Relaxed point defects in GeSY2 (R-3m)

Each is one defect in a periodic cell, named by the atoms that it adds and removes. Nearby atoms may have rearranged, and its site needn't be the most stable one. Unless it was free, the lattice is the bulk crystal's, which may come from another functional.

One S vacancy (Ge12S11Y24), relaxed in r2SCAN:
47
Lattice="-8.1094 2.341 -6.6351 -2.0274 -8.1934 -6.6351 10.1368 -22.2394 13.2701" pbc="T T T"
S -8.111 -7.02 -9.953
Y -6.072 -12.872 -8.266
Y -6.095 -5.851 -8.269
Y -8.114 -2.353 -8.269
Ge -4.05 -11.699 -6.633
Ge -6.075 -8.192 -6.633
Ge -4.062 -4.683 -6.637
Ge -6.087 -1.176 -6.637
Y -4.056 -13.993 -5.008
Y -2.022 -10.522 -5.002
Y -4.042 -7.025 -5.002
Y -6.092 -3.517 -4.992
S -2.021 -19.91 -3.318
S -2.023 -12.861 -3.314
S -4.046 -9.359 -3.317
S -2.025 -5.856 -3.318
S -4.055 -2.341 -3.318
Y -0.003 -18.726 -1.636
Y -1.981 -15.19 -1.624
Y 0.007 -11.698 -1.631
Y -2.031 -8.196 -1.623
Y -2.018 -1.165 -1.643
Ge -0.006 -21.072 0.002
Ge 2.037 -17.563 0.024
Ge 0.006 -14.042 -0.002
Ge -2.028 -10.523 0.024
Ge -0.012 -7.03 0.028
Y 2.031 -26.919 1.623
Y 1.981 -19.925 1.624
Y 0.003 -16.389 1.636
Y 2.036 -12.87 1.635
Y 0.045 -9.392 1.627
S 4.046 -25.756 3.317
S 2.023 -22.254 3.314
S 2.021 -15.205 3.318
S 2.042 -8.197 3.321
Y 6.073 -24.585 5.001
Y 4.056 -21.122 5.008
Y 1.982 -17.53 5.008
Y 4.055 -14.049 5
Ge 2.039 -19.892 6.607
Ge 6.073 -19.892 6.611
Ge 4.055 -16.398 6.611
Y 8.102 -25.758 8.266
Y 6.072 -22.242 8.266
Y 6.082 -15.213 8.271
S 8.095 -21.065 9.949
